Relaxed structures: P213 PtAl(100) on Fm-3m TaN(100)

2 cells of PtAl(100) on 5 of TaN(100), with [01-1] along [01-3]; the film is strained by +0.8% and +0.8% in the plane and −0.5% along its normal. The learned potential PET-MAD placed the film on the substrate, for up to three pairs of terminations. DFT then relaxed up to 6 Å on each side of the interface, with the rest of the substrate held and the rest of the film rigid, and the same atoms of each slab alone.

The interface (20 Al, 30 N, 20 Pt and 30 Ta atoms), relaxed in r2SCAN+rVV10:
100
Lattice="3.1032 6.2063 0 -6.2063 3.1032 0 0 0 38.4" pbc="T T F"
N -3.381 3.003 7.045
N -0.277 3.003 7.045
N -3.381 6.106 7.045
N -0.277 6.106 7.045
N 2.826 6.106 7.045
Ta -1.831 1.448 7.406
Ta -4.934 4.551 7.406
Ta -1.831 4.551 7.406
Ta 1.272 4.551 7.406
Ta -1.831 7.654 7.406
Ta -3.341 3.025 9.332
Ta -0.238 3.025 9.332
Ta -3.341 6.128 9.332
Ta -0.238 6.128 9.332
Ta 2.865 6.128 9.332
N -1.789 1.476 9.583
N -4.892 4.58 9.583
N -1.789 4.58 9.583
N 1.314 4.58 9.583
N -1.789 7.683 9.583
N -3.404 3.011 11.586
N -0.301 3.011 11.586
N -3.404 6.114 11.586
N -0.301 6.114 11.586
N 2.802 6.114 11.586
Ta -1.844 1.462 11.798
Ta -4.947 4.565 11.798
Ta -1.844 4.565 11.798
Ta 1.259 4.565 11.798
Ta -1.844 7.668 11.798
Ta -3.492 3.077 13.81
Ta -0.245 3.211 13.796
Ta -0.243 5.975 13.805
Ta -3.339 6.22 13.832
Ta 3.04 6.162 13.817
N -1.8 1.494 13.924
N 1.451 4.676 14.043
N -4.911 4.77 14.031
N -1.693 7.584 14.037
N -1.95 4.586 14.058
N -0.163 2.938 15.994
N 2.735 6.129 16.028
N -3.349 6.161 16.026
N -0.233 6.232 16.013
N -3.245 3.085 16.086
Ta -1.752 1.561 16.22
Ta -4.89 4.473 16.226
Ta 1.154 4.567 16.226
Ta -1.856 7.78 16.206
Ta -1.637 4.589 16.261
N -1.754 7.423 18.21
N -1.922 1.386 18.262
Ta -0.26 3.121 18.289
N 1.456 4.503 18.282
N -1.861 4.734 18.31
N -4.804 4.763 18.343
Ta 2.969 6.104 18.278
Ta -3.526 3.003 18.375
Ta -0.201 6.047 18.983
Ta -3.277 6.119 19.052
Pt -1.859 8.34 20.786
Pt -0.182 3.694 20.943
Al -2.795 3.751 20.948
Al 1.793 5.392 20.955
Al 0.483 1.32 21.65
Al -1.064 5.99 21.657
Pt -3.658 6.085 21.658
Pt -2.139 1.432 21.783
Al -1.177 3.327 23.291
Pt -3.831 3.472 23.281
Pt 0.866 5.004 23.316
Al -2.721 7.997 23.258
Pt -1.961 5.673 24.137
Pt -0.41 0.999 24.18
Al -4.588 5.78 24.162
Al 0.069 7.326 24.155
Pt -0.305 3.637 25.693
Al -2.918 3.756 25.693
Al 1.743 5.301 25.712
Pt -1.84 8.286 25.688
Al 0.472 1.311 26.578
Pt -2.158 1.419 26.583
Al -1.08 5.966 26.578
Pt -3.71 6.074 26.583
Al -1.189 3.329 28.102
Pt -3.804 3.449 28.09
Pt 0.851 5 28.09
Al -2.741 7.984 28.102
Pt -0.414 0.987 28.927
Pt -1.966 5.641 28.927
Al -4.624 5.772 28.985
Al 0.031 7.324 28.985
Pt -0.357 3.625 30.522
Pt -1.909 8.28 30.522
Al -2.964 3.716 30.616
Al 1.691 5.267 30.616
Al 0.495 1.327 31.325
Pt -2.151 1.368 31.275
Pt -3.703 6.023 31.275
Al -1.057 5.982 31.325

The strained slab of P213 PtAl(100) alone (20 Al and 20 Pt atoms), relaxed in r2SCAN+rVV10:
40
Lattice="3.1032 6.2063 0 -6.2063 3.1032 0 0 0 24" pbc="T T F"
Al -2.793 3.736 6.841
Al 1.861 5.287 6.841
Pt -0.258 3.658 6.87
Pt -1.81 8.313 6.87
Al 0.499 1.319 7.516
Al -1.053 5.974 7.516
Pt -2.11 1.38 7.628
Pt -3.661 6.035 7.628
Al -1.143 3.305 9.16
Pt -3.757 3.444 9.195
Pt 0.898 4.995 9.195
Al -2.695 7.96 9.16
Pt -0.337 1.003 10.017
Pt -1.889 5.657 10.017
Al -4.53 5.76 10.016
Al 0.125 7.312 10.016
Pt -0.253 3.62 11.566
Al -2.862 3.741 11.566
Al 1.793 5.293 11.566
Pt -1.804 8.274 11.566
Al 0.528 1.295 12.442
Pt -2.102 1.403 12.447
Al -1.024 5.95 12.442
Pt -3.653 6.058 12.447
Al -1.133 3.313 13.965
Pt -3.748 3.433 13.953
Pt 0.907 4.984 13.953
Al -2.684 7.968 13.965
Pt -0.358 0.971 14.791
Pt -1.909 5.625 14.791
Al -4.567 5.756 14.848
Al 0.087 7.308 14.848
Pt -0.301 3.609 16.386
Pt -1.852 8.264 16.386
Al -2.907 3.7 16.479
Al 1.747 5.251 16.479
Pt -2.095 1.352 17.139
Pt -3.647 6.007 17.139
Al 0.551 1.311 17.188
Al -1.001 5.966 17.188
